Relaxed structures: CdS0.8125Se0.1875/Zn0.6875Mg0.3125S0.25Te0.75 on InP(001)

Each layer is strained to the substrate's lattice, and an alloy is one quasirandom cell.

Bulk Zn0.6875Mg0.3125S0.25Te0.75, strained in its (001) plane (5 Mg, 4 S, 12 Te and 11 Zn atoms), relaxed in r2SCAN+rVV10:
32
Lattice="8.3226 0 0 0 8.3226 0 0 0 12.3084" pbc="T T T"
Zn 0.173 0.035 0.917
Zn 4.002 0.024 0.942
Zn 0.192 4.119 0.883
Zn 3.994 4.135 0.912
S 2.067 0.055 2.285
S 2.065 4.093 2.291
Te 6.289 4.193 2.336
Te 6.273 8.306 2.303
Zn 2.056 2.064 3.524
Mg 1.907 6.247 3.608
Zn 6.271 2.056 3.842
Zn 6.424 6.295 3.963
Te 4.068 2.027 5.192
Te 4.138 6.284 5.235
Te 0.107 2.023 5.282
S 0.055 6.391 5.299
Mg 0.039 4.39 6.696
Mg 4.159 4.144 6.876
Zn 0.147 8.233 6.871
Mg 3.921 0.001 7.045
Te 6.317 0.02 8.408
Te 6.312 4.088 8.505
S 1.948 8.276 8.497
Te 2.042 4.173 8.555
Zn 2.041 1.889 9.892
Zn 2.048 6.394 9.952
Zn 6.272 2.02 10.103
Mg 6.241 6.243 10.141
Te 4.096 2.046 11.579
Te 0.071 2.05 11.601
Te 0.123 6.258 11.707
Te 4.015 6.267 11.691

A superlattice of the two layers (24 Cd, 6 Mg, 27 S, 4 Se, 17 Te and 18 Zn atoms), relaxed in r2SCAN:
96
Lattice="8.3226 0 0 0 8.3226 0 0 0 36.2797" pbc="T T T"
Cd 0.015 4.263 0.624
Cd 0.01 8.205 0.596
Cd 4.141 4.164 0.809
Cd 4.144 8.314 0.788
S 2.022 4.173 2.216
S 6.293 4.164 2.176
S 2.02 8.313 2.194
S 6.295 8.321 2.162
Cd 6.298 6.248 3.646
Cd 2.053 2.075 3.679
Cd 6.268 2.077 3.665
Cd 2.021 6.251 3.68
S 4.164 2.081 5.14
S 8.318 2.08 5.179
Se 4.168 6.246 5.2
S 8.311 6.245 5.199
Cd 0.002 0.007 6.657
Cd 4.159 0.077 6.728
Cd 4.159 4.089 6.725
Cd 0.002 4.157 6.654
S 2.055 0.016 8.175
S 6.269 0.016 8.163
S 2.055 4.152 8.174
S 6.268 4.153 8.162
Cd 6.309 2.084 9.647
Cd 2.026 6.246 9.646
Cd 6.303 6.246 9.624
Cd 2.02 2.084 9.67
Se 4.176 2.082 11.197
S 8.314 2.082 11.204
S 8.316 6.25 11.197
Se 4.176 6.251 11.187
Cd 8.304 0.009 12.689
Cd 8.301 4.161 12.677
Cd 4.198 0.001 12.815
Cd 4.2 4.171 12.803
S 2.056 0.027 14.187
S 2.055 4.148 14.166
S 6.287 0.016 14.276
S 6.287 4.156 14.264
Cd 2.027 6.24 15.599
Cd 2.103 2.098 15.672
Cd 6.326 6.242 15.746
Cd 6.249 2.091 15.785
S 0.063 2.097 17.197
S 4.127 2.104 17.247
S 0.082 6.237 17.23
Se 4.113 6.238 17.209
Zn 0.151 0.029 18.389
Zn 0.144 4.141 18.429
Zn 4.02 0.061 18.483
Zn 4.037 4.122 18.534
S 2.05 0.05 19.779
S 2.048 4.119 19.826
Te 6.29 8.31 19.848
Te 6.305 4.208 19.947
Zn 2.051 2.065 21.046
Mg 1.904 6.269 21.157
Zn 6.291 2.05 21.406
Zn 6.431 6.322 21.548
Te 4.066 2.019 22.735
Te 0.125 2.019 22.849
Te 4.132 6.286 22.806
S 0.067 6.381 22.879
Mg 0.035 4.377 24.288
Mg 4.144 4.13 24.439
Zn 0.151 8.233 24.45
Mg 3.922 0.006 24.616
Te 6.317 0.018 25.994
Te 6.295 4.085 26.088
Te 2.041 4.169 26.149
S 1.956 8.276 26.081
Zn 2.039 1.882 27.498
Zn 2.045 6.396 27.555
Zn 6.274 2.017 27.706
Mg 6.246 6.239 27.735
Te 0.071 2.033 29.223
Te 4.093 2.026 29.185
Te 0.12 6.264 29.329
Te 4.017 6.279 29.288
Zn 0.195 4.111 30.813
Zn 3.963 4.135 30.794
Zn 0.158 0.03 30.89
Zn 4.001 0.016 30.89
S 2.074 4.097 32.229
Te 6.25 4.184 32.206
S 2.071 0.052 32.267
Te 6.254 8.287 32.294
Zn 2.09 2.083 33.503
Mg 1.901 6.228 33.605
Zn 6.218 2.103 33.764
Zn 6.401 6.209 33.912
Te 0.061 2.084 35.178
Te 4.087 2.088 35.222
S 0.014 6.223 35.22
Te 4.15 6.228 35.239
